Relaxed crystal structures

ThCo2Sn2 (I4/mmm), relaxed in r2SCAN:
{"group": "I4/mmm", "cell": {"a": 4.446, "c": 10.195}, "sites": [["Th", "2a", 0, 0, 0], ["Co", "4d", 0, 0.5, 0.25], ["Sn", "4e", 0, 0, 0.3611]]}

ThCo2Ga2 (I4/mmm), relaxed in r2SCAN:
{"group": "I4/mmm", "cell": {"a": 4.207, "c": 9.704}, "sites": [["Th", "2a", 0, 0, 0], ["Co", "4d", 0, 0.5, 0.25], ["Ga", "4e", 0, 0, 0.367]]}

ThCo2Be2 (I4/mmm), relaxed in PBE:
{"group": "I4/mmm", "cell": {"a": 3.962, "c": 8.725}, "sites": [["Th", "2a", 0, 0, 0], ["Co", "4d", 0, 0.5, 0.25], ["Be", "4e", 0, 0, 0.3601]]}

ZrCo2Be2 (I4/mmm), relaxed in r2SCAN:
{"group": "I4/mmm", "cell": {"a": 3.802, "c": 8.086}, "sites": [["Zr", "2a", 0, 0, 0], ["Co", "4d", 0, 0.5, 0.25], ["Be", "4e", 0, 0, 0.3661]]}

PaCo2Be2 (I4/mmm), relaxed in PBE:
{"group": "I4/mmm", "cell": {"a": 3.86, "c": 8.495}, "sites": [["Pa", "2a", 0, 0, 0], ["Co", "4d", 0, 0.5, 0.25], ["Be", "4e", 0, 0, 0.3696]]}

UCo2Be2 (I4/mmm), relaxed in PBE:
{"group": "I4/mmm", "cell": {"a": 3.827, "c": 8.456}, "sites": [["U", "2a", 0, 0, 0], ["Co", "4d", 0, 0.5, 0.25], ["Be", "4e", 0, 0, 0.371]]}

ThCo2As2 (I4/mmm), relaxed in r2SCAN:
{"group": "I4/mmm", "cell": {"a": 4.064, "c": 10.079}, "sites": [["Th", "2a", 0, 0, 0], ["Co", "4d", 0, 0.5, 0.25], ["As", "4e", 0, 0, 0.364]]}

ThCo2Al2 (I4/mmm), relaxed in r2SCAN:
{"group": "I4/mmm", "cell": {"a": 4.264, "c": 9.469}, "sites": [["Th", "2a", 0, 0, 0], ["Co", "4d", 0, 0.5, 0.25], ["Al", "4e", 0, 0, 0.3591]]}

PaCo2Ge2 (I4/mmm), relaxed in r2SCAN:
{"group": "I4/mmm", "cell": {"a": 4.094, "c": 9.437}, "sites": [["Pa", "2a", 0, 0, 0], ["Co", "4d", 0, 0.5, 0.25], ["Ge", "4e", 0, 0, 0.3682]]}

PaCo2Be2 (I4/mmm), relaxed in r2SCAN:
{"group": "I4/mmm", "cell": {"a": 3.843, "c": 8.445}, "sites": [["Pa", "2a", 0, 0, 0], ["Co", "4d", 0, 0.5, 0.25], ["Be", "4e", 0, 0, 0.3682]]}

UCo2Ga2 (I4/mmm), relaxed in r2SCAN:
{"group": "I4/mmm", "cell": {"a": 4.185, "c": 9.223}, "sites": [["U", "2a", 0, 0, 0], ["Co", "4d", 0, 0.5, 0.25], ["Ga", "4e", 0, 0, 0.3644]]}

PaCo2Ga2 (I4/mmm), relaxed in r2SCAN:
{"group": "I4/mmm", "cell": {"a": 4.147, "c": 9.291}, "sites": [["Pa", "2a", 0, 0, 0], ["Co", "4d", 0, 0.5, 0.25], ["Ga", "4e", 0, 0, 0.3685]]}

LuCo2Be2 (I4/mmm), relaxed in PBE:
{"group": "I4/mmm", "cell": {"a": 3.9, "c": 8.274}, "sites": [["Lu", "2a", 0, 0, 0], ["Co", "4d", 0, 0.5, 0.25], ["Be", "4e", 0, 0, 0.3559]]}
